Relaxed structures from a DFT study of Mg on Al's site at the threading screw (c-type) dislocation in AlN (P63mc)

They can include metastable forms and reference structures, such as a clean host or a free molecule. Learned potentials proposed many of the starting structures, and made any amorphous part.

The defect in the dipole's cell (Al335MgN336, charge -1), relaxed in r2SCAN:
672
Lattice="17.0646 -18.8737 2.4891 20.2065 18.8737 -2.4891 0 0 9.9566" pbc="T T T"
N 26.643 11.688 -1.413
N 17.381 11.657 -1.333
N 15.841 14.305 -1.322
N 20.463 11.683 -1.205
N 23.553 11.695 -1.233
N 18.92 14.381 -1.102
Al 14.232 9.874 -1.026
N 22.008 14.404 -1.049
Al 26.67 9.885 -0.869
Al 15.804 7.214 -0.824
Al 17.354 9.875 -0.767
Al 15.798 12.528 -0.832
N 20.465 17.114 -0.798
Al 25.117 7.194 -0.742
Al 20.455 9.883 -0.653
Al 23.56 9.89 -0.688
Al 25.116 12.582 -0.672
Al 17.352 4.5 -0.555
Al 18.904 7.185 -0.646
Al 22.012 7.187 -0.619
Al 18.9 12.576 -0.624
Al 22.004 12.586 -0.574
Al 20.46 4.493 -0.464
Al 23.579 4.49 -0.518
Al 17.347 15.278 -0.53
Al 20.445 15.283 -0.396
Al 18.911 1.807 -0.229
Al 22.027 1.804 -0.222
N 4.91 4.508 -0.105
N 31.095 1.846 -0.003
Al 1.786 0.888 0.091
Al 4.888 0.886 0.093
Al 35.93 0.883 0.14
N 7.977 4.611 0.098
Al 14.124 -0.921 0.203
N 9.332 2.071 0.175
N 32.821 4.518 0.222
Al 26.565 -0.947 0.289
Al 7.934 0.928 0.254
Al 32.721 0.953 0.307
N 9.597 7.2 0.402
Al 15.773 -3.576 0.499
Al 25.084 -3.6 0.52
Al 6.448 3.596 0.484
N 11.156 9.885 0.541
N 11.068 -4.494 0.606
Al 29.638 -1.494 0.648
N 11.158 4.496 0.59
N 29.752 -4.574 0.654
Al 11.062 1.5 0.675
N 29.7 4.519 0.685
Al 12.669 -3.523 0.829
Al 7.977 6.346 0.809
N 12.709 7.195 0.759
Al 26.601 -6.358 0.887
Al 28.074 -3.786 0.942
Al 31.299 3.53 0.92
Al 9.444 3.768 0.885
N 28.185 7.204 0.886
N 14.26 9.89 0.876
N 31.357 -2.056 0.978
N 12.874 1.957 1.041
N 26.632 9.884 1.031
N 7.978 -4.481 1.061
N 14.283 4.548 1.098
N 26.609 4.507 1.124
N 15.819 7.203 1.077
N 17.364 9.891 1.132
N 15.811 12.591 1.065
Al 11.133 -6.279 1.185
N 9.56 -1.735 1.226
Al 11.117 6.299 1.167
N 25.079 7.197 1.154
N 20.451 9.892 1.248
N 23.54 9.9 1.212
N 25.09 12.6 1.23
Al 9.573 -8.984 1.326
Al 29.732 -6.331 1.263
N 4.9 -4.472 1.349
N 28.161 1.792 1.287
N 17.349 4.469 1.345
Al 29.779 6.291 1.29
N 18.904 7.177 1.254
N 21.995 7.184 1.283
Al 12.674 8.993 1.315
N 18.906 12.604 1.276
N 21.997 12.604 1.327
N 20.446 4.47 1.437
N 23.543 4.477 1.385
N 17.356 15.326 1.376
Al 9.564 -3.616 1.517
N 6.428 -1.771 1.531
Al 28.221 8.989 1.473
Al 14.225 11.686 1.468
N 20.451 15.308 1.505
Al 8.015 -6.296 1.557
Al 31.303 -3.7 1.586
N 34.481 -1.798 1.588
N 15.773 1.746 1.581
N 25.073 1.775 1.568
Al 12.705 3.677 1.56
Al 28.197 3.652 1.59
Al 14.238 6.339 1.575
Al 26.658 6.31 1.644
Al 15.788 9.001 1.62
N 3.352 -1.765 1.67
N 18.885 1.766 1.672
N 21.992 1.768 1.68
Al 25.103 8.989 1.722
Al 17.341 11.685 1.745
Al 26.65 11.657 1.67
Al 15.785 14.386 1.722
Al 17.337 6.293 1.813
Al 18.895 8.985 1.8
Al 22.001 8.989 1.836
Al 23.551 11.687 1.844
Al 6.465 -3.606 1.919
Al 15.776 3.604 1.916
Al 20.448 6.29 1.914
Al 23.556 6.294 1.864
Al 20.444 11.687 1.871
N 17.307 -0.93 1.994
N 20.427 -0.925 1.983
N 23.526 -0.932 2.017
N 1.79 0.932 1.991
N 4.896 0.934 1.998
N 35.929 0.944 2.034
Al 25.112 3.608 1.964
Al 18.88 14.392 1.971
Al 21.995 14.383 2.027
Al 3.352 -3.596 2.076
N 14.1 -0.975 2.123
N 26.561 -0.942 2.146
N 7.942 0.943 2.119
Al 18.889 3.598 2.076
Al 22.002 3.598 2.091
Mg 32.672 -0.976 2.209
Al 7.878 -0.884 2.229
Al 10.669 -0.715 2.207
Al 29.401 0.816 2.163
Al 14.141 0.946 2.19
N 32.695 1.15 2.198
N 18.863 -14.372 2.336
N 18.875 -3.61 2.263
N 21.989 -3.614 2.279
Al 4.888 -0.908 2.339
Al 17.322 0.91 2.338
Al 26.551 0.886 2.253
Al 20.438 17.078 2.27
N 15.738 -14.366 2.43
N 20.432 -6.294 2.442
N 15.756 -3.615 2.394
N 25.101 -3.625 2.426
Al 1.795 -0.904 2.376
N 29.532 -0.903 2.357
Al 35.936 -0.915 2.359
Al 20.439 0.909 2.37
Al 23.541 0.909 2.358
N 10.971 1.001 2.437
N 6.469 3.622 2.389
N 17.314 -11.682 2.52
N 20.425 -11.677 2.488
N 18.875 -8.986 2.524
N 17.322 -6.295 2.497
N 23.547 -6.305 2.536
N 23.521 -11.648 2.607
N 15.768 -8.994 2.638
N 21.981 -8.979 2.555
N 14.2 -11.667 2.7
N 25.101 -8.998 2.735
N 14.211 -6.332 2.697
N 12.64 -3.676 2.734
Al 15.746 -1.766 2.732
Al 18.875 -1.78 2.668
Al 21.982 -1.782 2.683
Al 3.342 1.785 2.677
N 9.55 3.695 2.744
N 8.022 6.323 2.709
N 26.653 -6.324 2.787
N 28.194 -3.672 2.804
Al 25.067 -1.786 2.804
Al 6.427 1.786 2.778
Al 34.363 1.797 2.797
N 31.271 3.746 2.818
Al 17.306 -15.293 2.88
Al 20.413 -15.294 2.858
N 12.643 -8.982 2.893
Al 20.434 -4.477 2.916
Al 18.872 -12.596 3.037
N 11.075 -11.665 3.003
Al 17.332 -4.476 2.971
Al 23.537 -4.484 2.999
Al 9.488 1.85 3.05
Al 4.902 4.486 2.97
Al 14.199 -15.291 3.059
Al 15.77 -12.592 3.142
Al 21.967 -12.587 3.083
Al 17.334 -9.895 3.15
Al 20.427 -9.886 3.111
Al 18.884 -7.182 3.075
Al 21.979 -7.177 3.1
N 11.085 -6.294 3.086
Al 28.164 -1.805 3.085
N 11.158 6.273 3.068
Al 23.515 -9.871 3.225
N 9.534 -8.98 3.224
Al 15.793 -7.2 3.199
N 29.785 -6.278 3.166
Al 14.245 -4.533 3.181
Al 7.972 4.521 3.229
N 29.73 6.327 3.191
N 12.71 8.965 3.215
Al 14.23 -9.884 3.332
Al 25.075 -7.196 3.277
Al 26.617 -4.509 3.281
Al 12.729 -1.954 3.319
Al 32.891 4.561 3.262
Al 12.667 -12.579 3.387
N 9.423 -3.72 3.386
Al 31.404 2.01 3.383
N 28.189 9.004 3.373
N 14.267 11.665 3.364
Al 26.634 -9.88 3.474
Al 12.68 -7.195 3.484
N 7.956 -6.324 3.457
N 31.332 -3.497 3.52
N 12.672 3.522 3.457
N 28.068 3.752 3.457
N 14.252 6.268 3.469
N 26.605 6.344 3.545
Al 9.564 7.189 3.473
N 15.811 8.97 3.517
Al 11.123 -9.888 3.631
Al 28.191 -7.186 3.579
N 25.079 9.003 3.623
Al 11.123 9.883 3.619
N 17.372 11.67 3.64
N 26.634 11.679 3.571
N 15.845 14.366 3.606
Al 11.102 -4.507 3.672
Al 11.073 4.494 3.687
N 17.352 6.264 3.712
N 18.909 8.97 3.699
N 21.999 8.983 3.738
N 23.548 11.703 3.745
Al 9.567 -7.202 3.843
Al 29.722 -4.474 3.75
N 6.427 -3.573 3.829
N 10.964 -1.372 3.803
N 29.63 1.419 3.812
N 15.79 3.56 3.807
Al 29.746 4.53 3.759
N 20.448 6.27 3.814
N 23.536 6.28 3.766
Al 12.664 7.186 3.849
N 20.459 11.688 3.772
N 25.075 3.58 3.875
N 18.916 14.392 3.873
N 22.009 14.406 3.929
N 3.338 -3.569 3.977
N 18.891 3.571 3.975
N 21.986 3.571 3.991
Al 28.213 7.214 3.957
Al 14.228 9.879 3.954
N 7.902 -0.866 4.075
N 14.132 0.867 4.105
N 26.554 0.868 4.106
Al 26.66 9.884 4.114
Al 15.795 12.564 4.127
Al 7.965 -4.59 4.176
Al 9.286 -2.052 4.211
N 4.879 -0.874 4.238
N 17.316 0.877 4.231
Al 27.945 2.054 4.237
Al 14.201 4.485 4.152
Al 26.609 4.599 4.246
Al 15.779 7.187 4.153
Al 25.089 7.224 4.239
Al 17.342 9.877 4.207
N 20.474 17.108 4.173
N 1.796 -0.872 4.275
N 35.965 -0.857 4.263
N 32.813 -0.763 4.303
N 20.433 0.88 4.269
N 23.526 0.877 4.259
Al 12.468 1.767 4.262
Al 18.889 7.184 4.33
Al 20.447 9.886 4.325
Al 23.55 9.901 4.292
Al 25.114 12.587 4.307
Al 4.896 -4.499 4.427
Al 31.279 -1.791 4.432
Al 17.32 4.491 4.42
Al 21.997 7.193 4.361
Al 18.897 12.579 4.352
Al 22.002 12.59 4.406
Al 20.44 4.494 4.514
Al 23.545 4.501 4.463
Al 17.349 15.264 4.456
N 15.812 -1.821 4.628
N 18.9 -1.809 4.567
N 22.013 -1.811 4.584
N 3.378 1.813 4.577
Al 15.715 1.802 4.602
Al 20.452 15.28 4.584
Al 6.427 -1.806 4.668
N 25.148 -1.814 4.706
Al 34.365 -1.761 4.661
N 6.514 1.808 4.679
Al 18.872 1.805 4.742
Al 25.084 1.805 4.699
N 34.463 1.862 4.692
N 17.31 -15.252 4.779
N 20.423 -15.258 4.759
N 20.448 -4.496 4.816
Al 3.341 -1.804 4.754
Al 21.989 1.806 4.763
N 18.877 -12.573 4.937
N 17.337 -4.502 4.87
N 23.57 -4.503 4.902
N 9.695 1.853 4.907
N 4.937 4.498 4.873
N 14.201 -15.215 4.95
N 15.765 -12.557 5.041
N 21.985 -12.57 4.984
N 17.332 -9.887 5.049
N 20.437 -9.881 5.012
N 18.888 -7.19 4.975
N 21.998 -7.187 5.001
N 28.343 -1.843 4.963
N 23.543 -9.877 5.124
N 15.792 -7.218 5.098
N 14.271 -4.608 5.077
Al 17.356 -0.881 5.066
Al 20.454 -0.884 5.061
Al 23.57 -0.882 5.098
Al 1.814 0.889 5.068
Al 4.928 0.882 5.082
Al 35.992 0.899 5.101
N 8.055 4.51 5.12
Al 17.292 -17.089 5.179
N 14.213 -9.862 5.23
N 25.111 -7.206 5.174
N 26.689 -4.522 5.17
N 12.916 -2.069 5.152
Al 14.312 -0.925 5.229
Al 26.758 -0.92 5.214
Al 8.123 0.922 5.183
N 31.577 2.116 5.213
N 32.917 4.643 5.16
N 12.653 -12.511 5.277
Al 18.897 -3.576 5.342
Al 32.962 0.945 5.291
Al 18.869 -14.393 5.413
N 26.667 -9.895 5.372
N 12.651 -7.194 5.386
Al 22.002 -3.578 5.356
N 9.608 7.184 5.37
Al 15.773 -14.379 5.513
N 11.091 -9.871 5.531
N 28.233 -7.213 5.475
Al 20.441 -6.274 5.52
Al 15.799 -3.592 5.46
Al 25.11 -3.581 5.514
Al 6.473 3.578 5.478
N 11.153 9.863 5.517
Al 17.334 -11.689 5.598
Al 20.425 -11.686 5.566
Al 18.887 -8.981 5.601
Al 21.979 -8.975 5.636
Al 17.346 -6.281 5.571
Al 23.543 -6.279 5.617
N 11.091 -4.493 5.571
N 29.813 -4.52 5.638
N 11.179 4.493 5.58
Al 23.512 -11.671 5.694
Al 15.8 -8.995 5.718
N 9.538 -7.189 5.744
Al 11.186 -1.497 5.653
Al 29.853 1.52 5.663
N 29.735 4.524 5.66
N 12.706 7.179 5.745
Al 14.238 -11.662 5.773
Al 25.082 -8.989 5.813
Al 14.272 -6.342 5.79
Al 9.578 3.524 5.806
Al 8.015 6.289 5.78
Al 26.644 -6.295 5.856
Al 12.803 -3.765 5.863
Al 28.215 -3.534 5.85
Al 31.451 3.786 5.946
N 28.186 7.22 5.858
N 14.261 9.865 5.852
Al 12.68 -8.986 5.97
N 9.375 -1.954 6.022
N 14.271 4.479 6.034
N 15.813 7.178 6.049
N 26.642 9.908 6.013
N 15.844 12.525 6.027
Al 11.123 -11.667 6.088
N 7.965 -4.544 6.081
N 28.023 1.97 6.053
N 26.61 4.562 6.15
N 25.078 7.217 6.139
N 17.371 9.864 6.106
Al 11.131 -6.294 6.15
Al 29.736 -6.296 6.246
N 12.688 1.736 6.2
Al 11.114 6.277 6.157
N 18.907 7.17 6.231
N 20.457 9.887 6.226
N 23.543 9.908 6.192
N 25.102 12.612 6.206
Al 9.573 -8.983 6.301
N 4.899 -4.465 6.327
N 31.349 -1.802 6.313
N 17.35 4.471 6.323
Al 29.779 6.313 6.257
N 21.999 7.183 6.262
Al 12.674 8.977 6.293
N 18.918 12.587 6.253
N 22.005 12.606 6.306
N 20.452 4.469 6.415
N 23.547 4.473 6.363
Al 14.235 11.659 6.434
N 17.373 15.279 6.358
Al 9.543 -3.674 6.542
N 15.822 1.772 6.506
Al 12.683 3.616 6.49
Al 14.232 6.294 6.529
Al 28.228 9.004 6.452
N 20.464 15.305 6.484
Al 8.009 -6.334 6.559
Al 31.311 -3.673 6.566
N 34.474 -1.78 6.57
N 6.477 -1.743 6.564
N 25.125 1.747 6.598
N 18.903 1.768 6.643
Al 28.193 3.679 6.6
Al 26.659 6.347 6.644
Al 15.789 8.981 6.592
Al 26.674 11.692 6.648
N 3.367 -1.762 6.655
N 22.01 1.766 6.664
Al 25.109 9.008 6.705
Al 17.361 11.648 6.722
Al 15.835 14.276 6.732
Al 17.34 6.29 6.791
Al 23.561 6.294 6.843
Al 18.903 8.974 6.778
Al 22.007 8.988 6.815
Al 23.562 11.695 6.823
Al 6.471 -3.6 6.899
Al 15.783 3.607 6.893
Al 25.123 3.602 6.943
Al 20.453 6.287 6.893
Al 20.456 11.681 6.85
N 17.352 -0.929 6.972
N 20.455 -0.925 6.962
N 23.571 -0.933 6.993
N 1.819 0.931 6.97
N 4.94 0.934 6.977
N 35.989 0.941 7.007
Al 18.904 14.371 6.956
Al 22.01 14.385 7.007
N 17.334 -17.049 7.078
Al 3.357 -3.594 7.059
N 26.763 -0.979 7.132
N 14.307 -0.94 7.094
Al 30.15 -0.749 7.144
N 8.148 0.978 7.104
Al 18.896 3.599 7.051
Al 22.01 3.596 7.073
N 18.891 -3.61 7.242
Al 8.107 -0.943 7.172
Al 11.574 0.722 7.181
Al 14.368 0.886 7.203
Al 26.77 0.944 7.208
N 32.947 0.951 7.16
N 18.883 -14.369 7.314
N 22.003 -3.614 7.255
Al 4.926 -0.906 7.321
Al 33 -0.883 7.25
Al 35.992 -0.903 7.347
Al 17.361 0.911 7.313
Al 20.459 0.909 7.348
Al 23.577 0.907 7.34
Al 20.46 17.076 7.26
N 15.776 -14.345 7.412
N 20.44 -6.296 7.42
N 15.78 -3.617 7.366
N 25.118 -3.626 7.41
N 11.279 -0.995 7.412
Al 1.811 -0.905 7.355
N 29.944 0.977 7.395
N 6.49 3.617 7.373
N 17.33 -11.673 7.498
N 20.438 -11.681 7.467
N 18.884 -8.985 7.502
N 21.991 -8.988 7.535
N 17.332 -6.296 7.472
N 23.552 -6.305 7.517
N 23.545 -11.681 7.59
N 15.78 -8.981 7.618
Al 18.903 -1.78 7.649
N 14.229 -11.626 7.673
N 25.103 -9.012 7.709
N 26.656 -6.355 7.746
N 14.228 -6.318 7.69
N 12.698 -3.691 7.723
N 28.221 -3.716 7.746
Al 22.009 -1.783 7.658
Al 25.129 -1.771 7.741
Al 3.369 1.784 7.652
Al 6.499 1.768 7.713
N 9.606 3.676 7.711
N 8.033 6.33 7.671
Al 20.432 -15.294 7.836
Al 15.819 -1.783 7.753
Al 34.448 1.791 7.807
N 31.341 3.69 7.807
Al 17.33 -15.288 7.859
N 12.649 -8.969 7.871
Al 17.346 -4.48 7.946
Al 20.445 -4.478 7.894
Al 14.236 -15.264 8.01
Al 18.883 -12.594 8.016
N 11.091 -11.647 7.992
Al 23.545 -4.482 7.981
Al 12.758 -1.846 8.027
Al 4.913 4.478 7.952
Al 15.786 -12.576 8.117
Al 21.979 -12.597 8.064
Al 17.341 -9.889 8.13
Al 20.433 -9.889 8.09
Al 18.891 -7.182 8.053
Al 21.985 -7.182 8.078
N 11.09 -6.268 8.052
N 29.774 -6.334 8.143
Al 31.385 1.824 8.077
N 11.161 6.291 8.059
Al 23.524 -9.892 8.201
N 9.538 -8.959 8.203
Al 15.805 -7.192 8.187
Al 25.076 -7.211 8.248
Al 26.625 -4.551 8.216
Al 14.275 -4.516 8.209
Al 8 4.532 8.159
N 29.74 6.289 8.156
N 12.711 8.97 8.193
Al 14.243 -9.86 8.313
Al 28.122 -1.983 8.314
Al 9.516 1.954 8.298
Al 32.915 4.52 8.287
N 14.268 11.651 8.336
Al 12.713 -12.513 8.376
Al 26.632 -9.9 8.449
N 31.423 -3.783 8.413
N 9.575 -3.518 8.44
N 12.825 3.719 8.361
N 14.292 6.321 8.43
N 28.196 8.988 8.351
Al 12.684 -7.182 8.457
N 7.996 -6.264 8.454
N 28.218 3.532 8.499
N 26.649 6.285 8.538
Al 9.564 7.188 8.456
N 15.824 8.982 8.493
Al 11.126 -9.869 8.612
Al 28.182 -7.215 8.56
Al 11.145 4.505 8.646
N 25.095 8.987 8.602
Al 11.119 9.867 8.599
Al 11.174 -4.489 8.669
Al 29.752 -4.544 8.718
N 29.848 -1.381 8.745
Al 29.82 4.494 8.749
N 17.366 6.272 8.694
N 23.553 6.27 8.742
N 18.918 8.967 8.679
N 22.007 8.978 8.716
Al 9.584 -7.18 8.834
N 6.457 -3.557 8.79
N 11.283 1.374 8.78
N 15.823 3.573 8.803
N 25.108 3.563 8.835
N 20.461 6.268 8.793
Al 12.68 7.196 8.815
Al 28.234 7.194 8.945
N 3.357 -3.567 8.957
N 18.914 3.57 8.951
N 22.01 3.57 8.971
Al 8.045 -4.482 9.135
N 8.115 -0.862 9.087
N 32.941 -0.888 9.102
N 14.348 0.868 9.05
N 26.766 0.863 9.126
Al 31.53 -2.075 9.168
Al 9.774 -1.765 9.248
N 4.933 -0.872 9.214
N 35.996 -0.864 9.235
N 17.373 0.877 9.212
N 20.463 0.879 9.247
N 23.58 0.874 9.234
Al 12.962 2.052 9.186
Al 26.691 4.493 9.197
Al 14.283 4.589 9.15
N 1.816 -0.874 9.252
Al 28.408 1.791 9.331
Al 4.926 -4.487 9.403
N 18.871 -1.807 9.55
Al 6.531 -1.798 9.584
N 21.981 -1.813 9.557
N 25.058 -1.833 9.634
N 3.344 1.814 9.551
N 6.435 1.825 9.609
Al 15.821 1.808 9.642
Al 25.183 1.797 9.621
N 20.436 -15.259 9.736
Al 3.374 -1.8 9.725
N 15.734 -1.806 9.655
Al 34.435 -1.809 9.689
N 34.344 1.82 9.71
N 17.324 -15.254 9.76
N 17.311 -4.495 9.849
N 20.431 -4.497 9.795
N 14.214 -15.241 9.917
N 18.878 -12.572 9.916
N 23.542 -4.513 9.881
N 12.553 -1.852 9.884
N 15.766 -12.559 10.018
N 21.987 -12.577 9.964
N 17.323 -9.88 10.03
N 20.432 -9.883 9.99
N 18.876 -7.187 9.955
N 21.985 -7.192 9.978
Al 20.433 -0.884 10.04
N 23.534 -9.888 10.098
N 15.766 -7.19 10.084
N 25.082 -7.241 10.147
N 26.6 -4.638 10.113
N 14.192 -4.51 10.1
N 27.922 -2.122 10.139
Al 17.318 -0.879 10.056
Al 23.526 -0.885 10.069
Al 17.325 -17.088 10.164
N 14.208 -9.864 10.213
N 12.664 -12.54 10.275
Al 18.88 -3.575 10.32
Al 21.985 -3.579 10.335
Al 18.877 -14.392 10.392
N 26.66 -9.903 10.351
N 12.637 -7.187 10.355
Al 15.777 -14.383 10.484
Al 20.426 -11.688 10.544
N 11.091 -9.877 10.509
N 28.212 -7.238 10.462
Al 20.431 -6.275 10.498
Al 17.332 -11.686 10.576
Al 18.881 -8.98 10.58
Al 21.974 -8.978 10.611
Al 17.333 -6.274 10.554
Al 23.53 -6.288 10.591
Al 23.515 -11.678 10.664
Al 15.788 -8.981 10.699
N 9.541 -7.185 10.731
Al 14.24 -11.667 10.761
Al 25.069 -9.008 10.791
Al 14.23 -6.289 10.762
Al 12.677 -8.979 10.949
Al 11.125 -11.678 11.062
N 17.288 -17.058 12.066
